Relaxed structures: In0.0625Ga0.9375As/AlAs0.75Sb0.25 on AlAs0.9375P0.0625(110)

Each layer is strained to the substrate's lattice, and an alloy is one quasirandom cell.

Bulk In0.0625Ga0.9375As, strained in its (110) plane (In0.0625Ga0.9375As), relaxed in r2SCAN+rVV10:
{"group": "Pmm2", "cell": {"a": 7.995, "b": 8.05, "c": 11.306}, "sites": [["As", "2e", 0.2499, 0, 0.1251], ["As", "2e", 0.2517, 0, 0.6229], ["As", "2f", 0.2501, 0.5, 0.6253], ["As", "2f", 0.261, 0.5, 0.1327], ["As", "2g", 0, 0.2387, 0.8678], ["As", "2g", 0, 0.25, 0.3754], ["As", "2h", 0.5, 0.2484, 0.3774], ["As", "2h", 0.5, 0.2502, 0.8754], ["Ga", "1a", 0, 0, 0.4994], ["Ga", "1a", 0, 0, 0.9991], ["Ga", "1b", 0, 0.5, 0.4999], ["Ga", "1c", 0.5, 0, 0.4996], ["Ga", "1c", 0.5, 0, 0.9997], ["Ga", "1d", 0.5, 0.5, 0.0006], ["Ga", "1d", 0.5, 0.5, 0.5002], ["Ga", "4i", 0.2518, 0.2477, 0.252], ["Ga", "4i", 0.2522, 0.2478, 0.7475], ["In", "1b", 0, 0.5, 0.9995]]}

Bulk AlAs0.75Sb0.25, strained in its (110) plane (16 Al, 12 As and 4 Sb atoms), relaxed in r2SCAN+rVV10:
32
Lattice="7.9946 0 0 0 11.306 0 0 0 8.321" pbc="T T T"
Al 0.016 0.018 1.063
As 1.983 4.19 1.09
As 6.011 4.203 1.106
Al 3.99 5.59 1.145
As 1.978 9.9 1.095
As 6.017 9.902 1.094
Al 0.007 5.611 1.162
Al 3.984 11.242 1.154
Al 6.001 2.709 3.031
As 0.019 1.363 3.105
As 3.975 1.376 3.102
Al 1.988 2.791 3.113
As 0.015 7.087 3.097
As 3.981 7.085 3.097
Al 1.984 8.499 3.103
Al 6.01 8.476 3.119
As 1.98 4.18 5.148
Al 0.099 5.698 5.078
Al 3.89 5.676 5.091
As 1.979 9.907 5.141
As 6.017 9.905 5.142
Al 3.999 11.268 5.082
Al 0 0.041 5.178
Sb 6.006 4.191 5.164
As 0.026 1.36 7.298
Sb 3.984 1.364 7.293
Al 1.906 2.917 7.285
Sb 0.014 7.065 7.299
Sb 3.982 7.064 7.298
Al 1.999 8.701 7.29
Al 5.994 8.676 7.277
Al 6.102 2.842 7.396

A superlattice of the two layers (32 Al, 56 As, 30 Ga, 2 In and 8 Sb atoms), relaxed in r2SCAN:
128
Lattice="7.9946 0 0 0 11.306 0 0 0 32.7428" pbc="T T T"
In 0.008 0.064 0.99
As 1.978 4.197 1.027
As 5.925 9.835 1.027
As 6.018 4.205 1.09
Ga 0.005 5.628 1.132
Ga 3.993 5.587 1.084
As 2.073 9.838 1.072
Ga 3.994 11.278 1.151
As 4.002 1.413 3.118
As 7.993 1.483 3.148
Ga 2.012 2.835 3.076
Ga 5.984 2.843 3.119
As 4 7.029 3.07
As -0.001 7.052 3.107
Ga 2.005 8.439 3.072
Ga 5.991 8.449 3.051
As 2.014 4.255 5.073
As 5.981 4.259 5.103
Ga 0.001 5.647 5.11
Ga 3.997 5.659 5.086
As 2.002 9.871 5.075
As 5.993 9.871 5.066
Ga 0.001 11.29 5.069
Ga 3.997 11.293 5.105
As 0 1.471 7.003
As 3.997 1.396 7.11
Ga 2.015 2.841 7.073
Ga 5.98 2.838 7.088
As 3.996 7.031 7.094
As 0.001 7.055 7.111
Ga 2.012 8.449 7.081
Ga 5.982 8.449 7.075
In 0 0.001 9.132
As 1.997 4.22 9.11
As 5.998 4.222 9.113
Ga 0 5.641 9.114
Ga 3.997 5.635 9.116
As 2.086 9.795 9.113
As 5.908 9.795 9.112
Ga 3.997 11.289 9.116
As 3.996 1.401 11.12
Ga 2.015 2.846 11.149
Ga 5.978 2.843 11.141
As 0 7.047 11.123
Ga 2.014 8.442 11.141
Ga 5.98 8.441 11.144
As 3.996 7.015 11.151
As 0 1.483 11.252
As 5.989 4.242 13.139
Ga -0.001 5.644 13.129
As 1.998 9.882 13.129
As 5.996 9.882 13.136
Ga 3.996 11.3 13.125
As 2.005 4.239 13.16
Ga 3.997 5.646 13.168
Ga 0 11.303 13.185
As 4 1.403 15.128
Ga 5.996 2.823 15.124
As 7.992 7.052 15.131
Ga 1.996 8.463 15.128
Ga 5.998 8.475 15.147
As 7.99 1.402 15.189
Ga 1.998 2.815 15.154
As 3.999 7.063 15.157
As 5.992 4.237 17.129
Al 0.002 5.645 17.134
As 2 9.878 17.129
Al 3.99 11.279 17.111
As 2.001 4.235 17.171
Al 3.994 5.657 17.161
As 5.994 9.875 17.171
Al 0.006 11.273 17.169
As 3.974 1.375 19.104
Al 5.998 2.725 19.053
As 0.018 7.099 19.108
As 0.02 1.371 19.167
Al 1.994 2.81 19.171
As 3.978 7.098 19.153
Al 1.991 8.521 19.167
Al 6.003 8.485 19.202
Al 0.098 5.709 21.097
Al 3.889 5.675 21.131
Al 3.999 11.284 21.108
Al 7.993 0.062 21.24
As 1.976 4.189 21.205
Sb 6.008 4.194 21.198
As 1.977 9.928 21.2
As 6.018 9.924 21.207
As 0.025 1.381 23.347
Sb 3.984 1.377 23.329
Al 1.907 2.93 23.337
Sb 0.013 7.071 23.33
Sb 3.982 7.07 23.333
Al 2 8.707 23.338
Al 5.993 8.682 23.329
Al 6.1 2.857 23.442
Al 0.014 0.026 25.41
As 1.984 4.205 25.457
As 6.01 4.216 25.475
Al 0.007 5.626 25.526
Al 3.99 5.605 25.504
As 1.977 9.912 25.46
As 6.016 9.914 25.459
Al 3.984 11.255 25.517
As 0.018 1.371 27.439
Al 6.001 2.719 27.4
As 3.982 7.111 27.446
As 3.976 1.381 27.477
Al 1.988 2.797 27.469
As 0.015 7.098 27.47
Al 1.982 8.514 27.471
Al 6.012 8.492 27.48
Al 3.888 5.685 29.42
Al 0 0.047 29.497
As 1.985 4.201 29.488
Sb 5.998 4.208 29.532
Al 0.098 5.711 29.459
As 1.98 9.911 29.518
As 6.016 9.91 29.507
Al 3.999 11.275 29.465
As 0.029 1.459 31.52
Al 1.929 2.955 31.627
Sb 3.978 7.03 31.647
Al 5.972 8.654 31.629
Sb 3.984 1.367 31.696
Sb 0.018 7.08 31.696
Al 2.024 8.694 31.668
Al 6.086 2.871 31.776
